Relaxed point defects in SmThGe2 (Cmcm)

Each is one defect in a periodic cell, named by the atoms that it adds and removes. Nearby atoms may have rearranged, and its site needn't be the most stable one. Unless it was free, the lattice is the bulk crystal's, which may come from another functional.

One Sm vacancy (Ge24Sm11Th12), relaxed in PBEsol:
47
Lattice="8.7214 0 -4.0677 -2.1803 -11.4798 0 -6.541 11.4798 -8.1354" pbc="T T T"
Ge 0.008 4.156 -11.184
Th -0.002 7.203 -11.185
Ge -0.019 10.588 -11.188
Sm 0.005 -1.38 -9.188
Ge -2.149 0.85 -9.167
Ge 2.155 0.865 -9.165
Th -2.169 4.188 -9.157
Th 2.18 4.222 -9.155
Ge 2.176 7.209 -9.156
Sm -2.181 10.008 -9.154
Ge -2.18 7.156 -9.149
Th 2.179 -4.198 -7.12
Ge -6.524 -0.865 -7.117
Ge -2.182 -0.907 -7.127
Ge 2.195 -0.911 -7.129
Sm -4.329 1.462 -7.131
Sm 0.002 1.463 -7.126
Sm 4.359 1.462 -7.121
Ge -4.359 4.306 -7.124
Ge 0.005 4.307 -7.132
Ge 4.364 4.31 -7.116
Th -4.365 7.283 -7.119
Th 0.005 7.28 -7.111
Th -0.004 -7.27 -5.082
Th 4.37 -7.297 -5.078
Ge -4.368 -4.304 -5.088
Ge 0.004 -4.3 -5.082
Ge 4.362 -4.326 -5.086
Sm -4.354 -1.461 -5.094
Sm -0.001 -1.459 -5.086
Sm 4.353 -1.473 -5.075
Ge -2.179 0.925 -5.085
Ge 2.177 0.921 -5.087
Ge 6.564 0.852 -5.077
Th -2.175 4.213 -5.088
Th -2.18 -4.199 -3.055
Sm 2.144 -10.029 -3.04
Ge -2.182 -7.174 -3.037
Ge 2.184 -7.187 -3.046
Th 2.181 -4.209 -3.046
Ge -2.198 -0.914 -3.039
Ge 2.179 -0.912 -3.047
Sm -0.003 1.462 -3.046
Ge -0.035 -10.623 -1.002
Th -0.007 -7.257 -1.016
Ge -0.003 -4.273 -1.016
Sm -0.006 -1.38 -0.981

One Th vacancy (Ge24Sm12Th11), relaxed in PBEsol:
47
Lattice="8.7214 0 -4.0677 -2.1803 -11.4798 0 -6.541 11.4798 -8.1354" pbc="T T T"
Sm 0.028 1.535 -11.184
Ge -0.007 4.43 -11.186
Ge 0.004 10.776 -11.184
Ge 2.23 7.148 -9.259
Ge -2.107 7.175 -9.322
Sm -0.003 -1.472 -9.207
Ge -2.174 0.947 -9.152
Ge 2.185 0.892 -9.151
Th -2.188 4.22 -9.16
Th 2.19 4.189 -9.156
Sm -2.16 10.018 -9.195
Ge -2.175 -0.93 -7.166
Th -4.252 7.269 -7.156
Th 0.012 7.265 -7.193
Th 2.178 -4.212 -7.118
Ge -6.518 -0.908 -7.131
Ge 2.18 -0.934 -7.118
Sm -4.355 1.458 -7.119
Sm 0.006 1.455 -7.109
Sm 4.358 1.453 -7.119
Ge -4.349 4.313 -7.116
Ge 0.001 4.312 -7.14
Ge 4.357 4.305 -7.118
Th -0.017 -7.271 -5.087
Th 4.349 -7.272 -5.083
Ge -4.313 -4.304 -5.073
Ge -0.051 -4.3 -5.097
Sm -4.335 -1.459 -5.087
Sm -0.026 -1.455 -5.083
Ge 2.18 0.893 -5.088
Ge -2.18 0.956 -5.085
Ge 6.54 0.95 -5.083
Th -2.169 4.192 -5.084
Ge 4.307 -4.322 -4.982
Sm 4.37 -1.473 -5.029
Ge 2.165 -7.143 -3.053
Sm -0.002 1.46 -3.062
Sm 2.15 -9.988 -3.049
Ge -2.183 -7.164 -3.031
Th -2.196 -4.211 -2.975
Th 2.07 -4.191 -3.011
Ge -2.184 -0.931 -3.003
Ge 2.154 -0.911 -3.035
Ge -0.001 -10.572 -1.014
Th 0.004 -7.271 -1.012
Sm -0.02 -1.457 -0.967
Ge -0.072 -4.31 -0.848

One Ge vacancy (Ge23Sm12Th12), relaxed in PBEsol:
47
Lattice="8.7214 0 -4.0677 -2.1803 -11.4798 0 -6.541 11.4798 -8.1354" pbc="T T T"
Sm -0.091 1.4 -11.191
Ge -0.007 4.228 -11.191
Th -0.003 7.119 -11.188
Ge 2.153 0.936 -9.161
Ge -2.166 7.171 -9.15
Ge 2.165 7.186 -9.16
Sm -0.018 -1.448 -9.094
Ge -2.183 0.879 -9.085
Th -2.184 4.179 -9.129
Th 2.171 4.206 -9.15
Sm -2.17 10.023 -9.092
Th 2.179 -4.187 -7.119
Ge -6.596 -0.918 -7.127
Ge -2.185 -0.881 -7.086
Ge 2.18 -0.894 -7.114
Sm -4.366 1.477 -7.104
Sm -0.005 1.48 -7.101
Sm 4.364 1.481 -7.136
Ge -4.369 4.322 -7.113
Ge 0.006 4.324 -7.107
Ge 4.354 4.328 -7.128
Th -4.371 7.286 -7.125
Th 0.003 7.285 -7.109
Ge 6.541 0.876 -5.151
Th 0.014 -7.264 -5.082
Th 4.354 -7.299 -5.109
Ge -4.371 -4.287 -5.089
Ge 0.011 -4.298 -5.079
Ge 4.372 -4.307 -5.084
Sm 4.377 -1.453 -5.137
Sm -4.382 -1.442 -5.091
Sm 0.018 -1.449 -5.075
Ge -2.182 0.929 -5.084
Ge 2.204 0.925 -5.073
Th -2.183 4.233 -5.086
Ge -2.174 -7.162 -3.058
Th -2.183 -4.202 -3.059
Ge -2.181 -0.882 -3.082
Sm 0.002 1.473 -3.061
Sm 2.269 -10.059 -3.049
Ge 2.19 -7.211 -3.046
Th 2.192 -4.226 -3.044
Ge 2.234 -0.919 -3.045
Sm -0.011 -1.462 -1.085
Ge -0.002 -10.561 -1.02
Th 0.004 -7.296 -1.024
Ge -0.014 -4.311 -1.016
